Relaxed structures from a DFT study of pyridine adsorbed on bare amorphous InGaZnO4

They can include metastable forms and reference structures, such as a clean host or a free molecule. Learned potentials proposed many of the starting structures, and made any amorphous part.

A slab (C5Ga12H11In12NO51Zn12), relaxed in r2SCAN+rVV10 with the first 49 atoms held:
104
Lattice="10.829 0 0 0.3179 10.7511 0 0 0 32" pbc="T T F"
H 6.159 1.301 5.038
H 9.985 6.903 5
O 6.706 1.677 5.732
H 1.831 8.44 5.737
O 10.09 6.826 5.95
H 6.772 5.285 6.134
O 8.868 9.608 6.05
O 2.513 8.651 6.381
H 3.297 10.146 6.561
Zn 3.717 7.121 6.902
Zn 6.086 3.032 7.03
O 6.423 4.947 6.963
O 2.601 5.678 7.016
In 7.698 0.346 7.124
Zn 0.766 6.134 7.088
Ga 9.493 8.29 7.071
O 3.888 10.652 7.162
O 5.386 7.717 7.442
O 4.489 2.702 8.114
O 0.259 7.92 8.051
O 1.716 3.176 8.243
Zn 1.709 9.127 8.236
Ga 4.83 9.322 8.173
O 7.258 2.042 8.269
In 2.622 1.39 8.402
H 9.552 5.044 8.396
O 10.501 5.272 8.447
O 8.415 7.617 8.45
O 6.345 10.305 8.376
In 3.377 4.463 8.578
In 6.727 6.307 8.645
O 9.246 10.389 8.787
O 0.994 0.127 8.881
O 3.435 8.629 9.243
In 5.629 1.426 9.6
O 8.09 4.944 9.619
O 4.987 5.459 9.582
Ga 10.218 0.599 9.681
O 9.913 2.411 9.734
Zn 8.079 2.971 9.749
In 10.23 7.105 9.838
In 7.68 9.351 9.783
In 0.573 3.853 9.89
O 3.678 0.929 10.12
O 2.184 5.177 10.183
Zn 4.381 7.154 10.381
O 6.287 7.765 10.385
O 6.467 2.804 10.964
Zn 2.419 8.977 10.968
O 6.555 0.063 11.004
O 0.609 8.414 10.99
O 10.435 5.529 11.191
O 8.828 8.294 11.182
Zn 5.695 4.55 11.281
O 1.502 2.461 11.437
Ga 8.699 5.002 11.416
O 9.986 0.28 11.517
Ga 2.932 1.263 11.799
O 3.24 7.316 11.92
Ga 7.116 7.506 12.111
Ga 10.205 9.252 12.088
In 2.375 5.399 12.222
O 7.15 5.654 12.16
O 9.033 3.419 12.285
O 2.876 10.257 12.295
In 10.642 1.995 12.631
O 4.26 4.563 12.594
In 6.426 1.151 12.691
O 4.366 1.674 12.901
O 5.797 8.377 13.255
Zn 3.901 8.485 13.358
O 8.359 7.787 13.543
Ga 4.719 3.284 13.837
O 1.235 4.736 13.828
O 6.55 2.886 13.931
O 10.68 9.579 13.858
O 1.356 1.485 14.043
Ga 8.289 3.379 14.006
Zn 1.863 10.39 13.998
O 7.517 10.614 14.221
O 9.376 1.936 14.354
Ga 7.071 8.877 14.513
O 2.516 8.719 14.671
Zn 9.042 0.099 14.796
O 8.871 4.926 14.849
Zn 0.803 8.052 14.789
Ga 8.604 6.778 15.072
In 1.988 3.09 15.172
Ga 10.763 5.031 15.172
O 3.929 3.346 15.43
O 10.453 6.835 15.502
O 7.469 7.867 15.996
O 0.518 3.824 16.351
H 10.4 1.844 16.536
N 9.92 10.687 16.727
H 9.107 8.823 17.114
C 10.307 0.982 17.192
C 9.734 9.614 17.516
C 0.046 0.978 18.454
H 0.599 1.85 18.779
C 10.281 9.543 18.786
C 11.03 10.612 19.26
H 10.111 8.66 19.387
H 0.642 10.577 20.249

A slab (C5Ga12H11In12NO51Zn12), relaxed in r2SCAN+rVV10 with the first 49 atoms held:
104
Lattice="10.829 0 0 0.3179 10.7511 0 0 0 32" pbc="T T F"
H 6.159 1.301 5.038
H 9.985 6.903 5
O 6.706 1.677 5.732
H 1.831 8.44 5.737
O 10.09 6.826 5.95
H 6.772 5.285 6.134
O 8.868 9.608 6.05
O 2.513 8.651 6.381
H 3.297 10.146 6.561
Zn 3.717 7.121 6.902
Zn 6.086 3.032 7.03
O 6.423 4.947 6.963
O 2.601 5.678 7.016
In 7.698 0.346 7.124
Zn 0.766 6.134 7.088
Ga 9.493 8.29 7.071
O 3.888 10.652 7.162
O 5.386 7.717 7.442
O 4.489 2.702 8.114
O 0.259 7.92 8.051
O 1.716 3.176 8.243
Zn 1.709 9.127 8.236
Ga 4.83 9.322 8.173
O 7.258 2.042 8.269
In 2.622 1.39 8.402
H 9.552 5.044 8.396
O 10.501 5.272 8.447
O 8.415 7.617 8.45
O 6.345 10.305 8.376
In 3.377 4.463 8.578
In 6.727 6.307 8.645
O 9.246 10.389 8.787
O 0.994 0.127 8.881
O 3.435 8.629 9.243
In 5.629 1.426 9.6
O 8.09 4.944 9.619
O 4.987 5.459 9.582
Ga 10.218 0.599 9.681
O 9.913 2.411 9.734
Zn 8.079 2.971 9.749
In 10.23 7.105 9.838
In 7.68 9.351 9.783
In 0.573 3.853 9.89
O 3.678 0.929 10.12
O 2.184 5.177 10.183
Zn 4.381 7.154 10.381
O 6.287 7.765 10.385
O 6.467 2.804 10.964
Zn 2.419 8.977 10.968
O 6.556 0.064 11.004
O 0.608 8.415 10.992
O 10.436 5.529 11.192
O 8.828 8.294 11.182
Zn 5.694 4.55 11.282
O 1.502 2.462 11.437
Ga 8.699 5.003 11.415
O 9.987 0.281 11.517
Ga 2.932 1.264 11.799
O 3.24 7.316 11.919
Ga 7.115 7.506 12.111
Ga 10.204 9.254 12.089
In 2.373 5.399 12.222
O 7.15 5.654 12.16
O 9.031 3.42 12.284
O 2.873 10.258 12.295
In 10.642 1.998 12.631
O 4.258 4.563 12.594
In 6.426 1.154 12.689
O 4.365 1.673 12.9
O 5.796 8.379 13.252
Zn 3.9 8.486 13.357
O 8.359 7.788 13.543
Ga 4.716 3.283 13.837
O 1.234 4.737 13.829
O 6.549 2.889 13.931
O 10.677 9.583 13.861
O 1.355 1.487 14.044
Ga 8.287 3.383 14.005
Zn 1.862 10.391 13.998
O 7.518 10.617 14.217
O 9.378 1.943 14.352
Ga 7.07 8.88 14.509
O 2.515 8.72 14.669
Zn 9.046 0.105 14.792
Zn 0.803 8.051 14.786
O 8.87 4.928 14.851
Ga 8.602 6.78 15.072
In 1.985 3.091 15.175
Ga 10.763 5.034 15.173
O 3.927 3.345 15.43
O 10.451 6.837 15.502
O 7.462 7.867 15.992
O 0.517 3.829 16.355
H 10.35 1.882 16.565
N 9.849 10.732 16.745
H 9.008 8.877 17.116
C 10.2 1.04 17.235
C 9.601 9.681 17.546
C 10.663 1.071 18.539
H 0.362 1.951 18.883
C 10.041 9.646 18.857
C 10.749 10.729 19.362
H 9.823 8.779 19.466
H 11.107 10.722 20.384

A slab (C5Ga12H11In12NO51Zn12), relaxed in r2SCAN+rVV10 with the first 49 atoms held:
104
Lattice="10.829 0 0 0.3179 10.7511 0 0 0 32" pbc="T T F"
H 6.159 1.301 5.038
H 9.985 6.903 5
O 6.706 1.677 5.732
H 1.831 8.44 5.737
O 10.09 6.826 5.95
H 6.772 5.285 6.134
O 8.868 9.608 6.05
O 2.513 8.651 6.381
H 3.297 10.146 6.561
Zn 3.717 7.121 6.902
Zn 6.086 3.032 7.03
O 6.423 4.947 6.963
O 2.601 5.678 7.016
In 7.698 0.346 7.124
Zn 0.766 6.134 7.088
Ga 9.493 8.29 7.071
O 3.888 10.652 7.162
O 5.386 7.717 7.442
O 4.489 2.702 8.114
O 0.259 7.92 8.051
O 1.716 3.176 8.243
Zn 1.709 9.127 8.236
Ga 4.83 9.322 8.173
O 7.258 2.042 8.269
In 2.622 1.39 8.402
H 9.552 5.044 8.396
O 10.501 5.272 8.447
O 8.415 7.617 8.45
O 6.345 10.305 8.376
In 3.377 4.463 8.578
In 6.727 6.307 8.645
O 9.246 10.389 8.787
O 0.994 0.127 8.881
O 3.435 8.629 9.243
In 5.629 1.426 9.6
O 8.09 4.944 9.619
O 4.987 5.459 9.582
Ga 10.218 0.599 9.681
O 9.913 2.411 9.734
Zn 8.079 2.971 9.749
In 10.23 7.105 9.838
In 7.68 9.351 9.783
In 0.573 3.853 9.89
O 3.678 0.929 10.12
O 2.184 5.177 10.183
Zn 4.381 7.154 10.381
O 6.287 7.765 10.385
O 6.467 2.804 10.964
Zn 2.419 8.977 10.968
O 6.558 0.066 10.999
O 0.617 8.405 10.993
O 10.437 5.523 11.192
O 8.841 8.279 11.163
Zn 5.713 4.571 11.287
O 1.503 2.463 11.413
Ga 8.696 5.015 11.422
O 9.979 0.277 11.529
Ga 2.923 1.266 11.794
O 3.218 7.313 11.906
Ga 10.201 9.229 12.07
In 2.364 5.401 12.218
O 7.162 5.686 12.172
Ga 7.107 7.553 12.16
O 9.016 3.411 12.279
O 2.872 10.261 12.293
In 10.651 2.032 12.612
O 4.264 4.586 12.593
In 6.388 1.168 12.669
O 4.343 1.693 12.904
O 5.751 8.351 13.251
Zn 3.878 8.487 13.335
O 8.322 7.936 13.567
Ga 4.702 3.31 13.834
O 1.214 4.718 13.803
O 6.533 2.884 13.946
O 10.695 9.596 13.852
O 1.367 1.502 14.008
Ga 8.278 3.375 14.008
Zn 1.878 10.411 14.007
O 7.428 10.619 14.212
O 9.367 1.909 14.347
Zn 8.966 0.066 14.365
O 2.499 8.724 14.656
Ga 6.813 8.914 14.697
O 8.865 4.944 14.784
Zn 0.809 8.035 14.779
Ga 8.577 6.82 15.011
In 1.947 3.097 15.178
Ga 10.736 5.043 15.154
O 3.906 3.333 15.428
O 10.432 6.849 15.446
H 5.255 0.863 15.53
O 7.37 7.713 15.992
N 5.31 9.611 15.969
C 4.711 0.159 16.147
O 0.516 3.877 16.354
H 4.987 7.668 16.559
C 4.691 8.695 16.729
C 3.803 0.589 17.099
H 3.653 1.654 17.222
C 3.762 9.049 17.691
C 3.474 10.393 17.883
H 3.284 8.277 18.279
H 2.762 10.7 18.64
